Relaxed structures from a DFT study of CH3CHC adsorbed on Mo/Si-terminated tetragonal MoSi2(110)

They can include metastable forms and reference structures, such as a clean host or a free molecule. Learned potentials proposed many of the starting structures, and made any amorphous part.

A slab (C3H4Mo28Si56), relaxed in rev-vdW-DF2 with the first 42 atoms held:
91
Lattice="12.0174 0 0 -6.0044 10.4182 0 0 0 25" pbc="T T F"
Si 10.746 0.245 6
Mo 8.155 0.744 6
Si 5.564 1.243 6
Si 3.021 1.733 6
Mo 0.43 2.232 6
Si 9.857 2.732 6
Si 7.314 3.222 6
Mo 4.723 3.721 6
Si 2.132 4.22 6
Si -0.411 4.71 6
Mo -3.002 5.209 6
Si 6.424 5.708 6
Si 3.881 6.198 6
Mo 1.29 6.697 6
Si -1.301 7.197 6
Si -3.844 7.686 6
Mo 5.583 8.186 6
Si 2.992 8.685 6
Si 0.449 9.175 6
Mo -2.142 9.674 6
Si -4.733 10.173 6
Mo 0 0 8.274
Si 9.426 0.499 8.274
Si 6.884 0.989 8.274
Mo 4.293 1.488 8.274
Si 1.702 1.988 8.274
Si -0.841 2.477 8.274
Mo 8.585 2.977 8.274
Si 5.994 3.476 8.274
Si 3.451 3.966 8.274
Mo 0.86 4.465 8.274
Si -1.731 4.964 8.274
Si 7.744 5.454 8.274
Mo 5.153 5.953 8.274
Si 2.562 6.452 8.274
Si 0.019 6.942 8.274
Mo -2.572 7.441 8.274
Si 6.854 7.941 8.274
Si 4.312 8.431 8.274
Mo 1.721 8.93 8.274
Si -0.871 9.429 8.274
Si -3.413 9.919 8.274
Mo 8.158 0.745 10.514
Mo 0.431 2.244 10.502
Mo 4.72 3.71 10.509
Mo -3.001 5.207 10.514
Mo 1.289 6.696 10.52
Si -3.835 7.681 10.547
Si 2.983 8.682 10.544
Mo -2.144 9.675 10.52
Si 10.749 0.256 10.579
Si 5.566 1.239 10.561
Si 3.017 1.733 10.557
Si 9.856 2.734 10.56
Si 7.307 3.219 10.567
Si 2.137 4.217 10.572
Si -0.413 4.711 10.567
Si 6.43 5.696 10.583
Si 3.871 6.187 10.591
Si -1.296 7.196 10.569
Mo 5.584 8.181 10.573
Si 0.446 9.177 10.57
Si -4.732 10.183 10.582
Mo 0.012 0.058 12.736
Mo 4.293 1.485 12.705
Mo 8.582 2.979 12.714
Mo 0.852 4.46 12.716
Mo -2.565 7.44 12.713
Mo 1.722 8.939 12.714
Si 9.398 0.526 12.841
Si 6.901 0.991 12.809
Si 1.694 2.001 12.791
Si -0.83 2.48 12.791
Si 5.96 3.479 12.82
Si 3.486 3.961 12.835
Si -1.758 4.966 12.828
Si 7.788 5.445 12.822
Mo 5.142 5.91 12.777
Si 2.513 6.451 12.844
Si 0.048 6.946 12.837
Si 6.949 7.968 12.847
Si 4.239 8.501 12.818
Si -0.892 9.429 12.826
Si -3.382 9.932 12.849
C 5.495 7.798 14.032
C 5.238 6.841 15.033
H 4.212 6.805 15.428
H 7.292 6.334 15.523
C 6.289 6.309 15.974
H 6.075 5.276 16.283
H 6.321 6.928 16.89

A slab (C3H4Mo28Si56), relaxed in rev-vdW-DF2 with the first 42 atoms held:
91
Lattice="12.0174 0 0 -6.0044 10.4182 0 0 0 25" pbc="T T F"
Si 10.746 0.245 6
Mo 8.155 0.744 6
Si 5.564 1.243 6
Si 3.021 1.733 6
Mo 0.43 2.232 6
Si 9.857 2.732 6
Si 7.314 3.222 6
Mo 4.723 3.721 6
Si 2.132 4.22 6
Si -0.411 4.71 6
Mo -3.002 5.209 6
Si 6.424 5.708 6
Si 3.881 6.198 6
Mo 1.29 6.697 6
Si -1.301 7.197 6
Si -3.844 7.686 6
Mo 5.583 8.186 6
Si 2.992 8.685 6
Si 0.449 9.175 6
Mo -2.142 9.674 6
Si -4.733 10.173 6
Mo 0 0 8.274
Si 9.426 0.499 8.274
Si 6.884 0.989 8.274
Mo 4.293 1.488 8.274
Si 1.702 1.988 8.274
Si -0.841 2.477 8.274
Mo 8.585 2.977 8.274
Si 5.994 3.476 8.274
Si 3.451 3.966 8.274
Mo 0.86 4.465 8.274
Si -1.731 4.964 8.274
Si 7.744 5.454 8.274
Mo 5.153 5.953 8.274
Si 2.562 6.452 8.274
Si 0.019 6.942 8.274
Mo -2.572 7.441 8.274
Si 6.854 7.941 8.274
Si 4.312 8.431 8.274
Mo 1.721 8.93 8.274
Si -0.871 9.429 8.274
Si -3.413 9.919 8.274
Mo 8.156 0.747 10.527
Mo 0.426 2.217 10.506
Mo 4.724 3.735 10.505
Mo -2.999 5.211 10.523
Mo 1.288 6.695 10.537
Mo 5.587 8.184 10.509
Mo -2.139 9.673 10.54
Si 10.738 0.242 10.571
Si 5.568 1.267 10.562
Si 3.015 1.743 10.557
Si 9.855 2.724 10.562
Si 7.314 3.235 10.559
Si 2.135 4.208 10.555
Si -0.414 4.687 10.559
Si 6.426 5.713 10.56
Si 3.875 6.204 10.574
Si -1.296 7.194 10.592
Si -3.837 7.685 10.58
Si 3.002 8.683 10.564
Si 0.452 9.178 10.59
Si -4.732 10.166 10.577
Mo 4.265 1.542 12.71
Mo 8.577 2.987 12.706
Mo 0.879 4.406 12.705
Mo 5.164 5.975 12.713
Mo 5.994 10.393 12.719
Si 6.91 1.032 12.847
Si 1.667 1.939 12.812
Si -0.828 2.45 12.809
Si 5.969 3.491 12.807
Si 3.476 4.016 12.815
Si 7.767 5.487 12.818
Si 0.012 6.692 12.811
Mo -2.546 7.426 12.762
Si 6.84 7.936 12.807
Si 4.288 8.439 12.809
Mo 1.673 8.949 12.779
Si -0.932 9.648 12.781
Si 9.367 0.494 12.862
Si -1.764 4.925 12.85
Si 2.549 6.431 12.856
Si -3.421 9.938 12.878
C -0.268 8.237 13.798
C 0.581 8.64 14.894
H 0.384 9.643 15.299
H 1.297 6.683 15.519
C 1.107 7.684 15.934
H 2.044 8.054 16.377
H 0.375 7.574 16.755

A slab (C3H4Mo28Si56), relaxed in rev-vdW-DF2 with the first 42 atoms held:
91
Lattice="12.0174 0 0 -6.0044 10.4182 0 0 0 25" pbc="T T F"
Si 10.746 0.245 6
Mo 8.155 0.744 6
Si 5.564 1.243 6
Si 3.021 1.733 6
Mo 0.43 2.232 6
Si 9.857 2.732 6
Si 7.314 3.222 6
Mo 4.723 3.721 6
Si 2.132 4.22 6
Si -0.411 4.71 6
Mo -3.002 5.209 6
Si 6.424 5.708 6
Si 3.881 6.198 6
Mo 1.29 6.697 6
Si -1.301 7.197 6
Si -3.844 7.686 6
Mo 5.583 8.186 6
Si 2.992 8.685 6
Si 0.449 9.175 6
Mo -2.142 9.674 6
Si -4.733 10.173 6
Mo 0 0 8.274
Si 9.426 0.499 8.274
Si 6.884 0.989 8.274
Mo 4.293 1.488 8.274
Si 1.702 1.988 8.274
Si -0.841 2.477 8.274
Mo 8.585 2.977 8.274
Si 5.994 3.476 8.274
Si 3.451 3.966 8.274
Mo 0.86 4.465 8.274
Si -1.731 4.964 8.274
Si 7.744 5.454 8.274
Mo 5.153 5.953 8.274
Si 2.562 6.452 8.274
Si 0.019 6.942 8.274
Mo -2.572 7.441 8.274
Si 6.854 7.941 8.274
Si 4.312 8.431 8.274
Mo 1.721 8.93 8.274
Si -0.871 9.429 8.274
Si -3.413 9.919 8.274
Mo 8.156 0.749 10.524
Mo 0.425 2.217 10.505
Mo 4.724 3.734 10.505
Mo -2.999 5.21 10.522
Mo 1.289 6.695 10.537
Mo 5.586 8.184 10.509
Mo -2.138 9.672 10.546
Si 10.738 0.241 10.569
Si 5.567 1.267 10.561
Si 3.014 1.743 10.556
Si 9.855 2.724 10.561
Si 7.313 3.236 10.559
Si 2.136 4.209 10.557
Si -0.413 4.686 10.558
Si 6.426 5.713 10.559
Si 3.875 6.205 10.577
Si -1.298 7.195 10.587
Si -3.838 7.684 10.581
Si 3.002 8.683 10.569
Si 0.449 9.18 10.591
Si -4.732 10.166 10.578
Mo 4.261 1.542 12.708
Mo 8.578 2.984 12.706
Mo 0.88 4.41 12.708
Mo 5.166 5.971 12.713
Mo 5.992 10.395 12.719
Si 6.909 1.034 12.834
Si 1.663 1.938 12.811
Si -0.824 2.454 12.806
Si 5.966 3.488 12.808
Si 3.477 4.019 12.814
Si -1.766 4.923 12.85
Si 7.766 5.486 12.815
Si -0.001 6.69 12.781
Mo -2.547 7.42 12.761
Si 6.837 7.938 12.809
Si 4.29 8.434 12.817
Mo 1.676 8.954 12.776
Si -0.927 9.652 12.806
Si 9.368 0.488 12.854
Si 2.547 6.435 12.872
Si -3.42 9.936 12.881
C -0.257 8.223 13.792
C 0.636 8.485 14.895
H 1.117 7.599 15.33
H 5.919 0.051 15.445
C 0.411 9.594 15.893
H 1.357 9.931 16.341
H -0.236 9.236 16.716

A slab (C3H4Mo28Si56), relaxed in rev-vdW-DF2 with the first 42 atoms held:
91
Lattice="12.0174 0 0 -6.0044 10.4182 0 0 0 25" pbc="T T F"
Si 10.746 0.245 6
Mo 8.155 0.744 6
Si 5.564 1.243 6
Si 3.021 1.733 6
Mo 0.43 2.232 6
Si 9.857 2.732 6
Si 7.314 3.222 6
Mo 4.723 3.721 6
Si 2.132 4.22 6
Si -0.411 4.71 6
Mo -3.002 5.209 6
Si 6.424 5.708 6
Si 3.881 6.198 6
Mo 1.29 6.697 6
Si -1.301 7.197 6
Si -3.844 7.686 6
Mo 5.583 8.186 6
Si 2.992 8.685 6
Si 0.449 9.175 6
Mo -2.142 9.674 6
Si -4.733 10.173 6
Mo 0 0 8.274
Si 9.426 0.499 8.274
Si 6.884 0.989 8.274
Mo 4.293 1.488 8.274
Si 1.702 1.988 8.274
Si -0.841 2.477 8.274
Mo 8.585 2.977 8.274
Si 5.994 3.476 8.274
Si 3.451 3.966 8.274
Mo 0.86 4.465 8.274
Si -1.731 4.964 8.274
Si 7.744 5.454 8.274
Mo 5.153 5.953 8.274
Si 2.562 6.452 8.274
Si 0.019 6.942 8.274
Mo -2.572 7.441 8.274
Si 6.854 7.941 8.274
Si 4.312 8.431 8.274
Mo 1.721 8.93 8.274
Si -0.871 9.429 8.274
Si -3.413 9.919 8.274
Mo 8.15 0.743 10.515
Mo 0.433 2.232 10.519
Si 7.322 3.223 10.547
Si 2.123 4.228 10.545
Mo -3 5.211 10.518
Mo 1.29 6.699 10.516
Mo 5.585 8.197 10.509
Mo -2.144 9.663 10.502
Si 10.742 0.25 10.562
Si 5.561 1.233 10.581
Si 3.02 1.724 10.58
Si 9.859 2.729 10.568
Mo 4.724 3.726 10.573
Si -0.416 4.71 10.57
Si 6.434 5.718 10.585
Si 3.876 6.213 10.589
Si -1.3 7.196 10.567
Si -3.849 7.69 10.569
Si 2.998 8.687 10.57
Si 0.449 9.174 10.559
Si -4.729 10.174 10.556
Mo 0 0.005 12.704
Mo 4.28 1.431 12.736
Mo 8.586 2.968 12.714
Mo 0.855 4.467 12.713
Mo -2.569 7.447 12.716
Mo 1.718 8.929 12.713
Si 9.405 0.493 12.811
Si 6.91 0.967 12.843
Si 1.668 1.974 12.848
Si -0.82 2.481 12.825
Si 6.069 3.418 12.846
Si 3.355 3.928 12.819
Si -1.762 4.961 12.841
Si 7.789 5.453 12.829
Mo 5.159 5.998 12.777
Si 2.515 6.467 12.839
Si 0.043 6.94 12.825
Si 6.817 7.948 12.828
Si 4.344 8.429 12.829
Si -0.882 9.424 12.789
Si -3.405 9.908 12.79
C 4.782 4.115 14.031
C 4.905 5.098 15.033
H 3.968 5.523 15.423
H 6.993 4.776 15.538
C 6.074 5.191 15.979
H 6.273 6.229 16.283
H 5.859 4.614 16.898
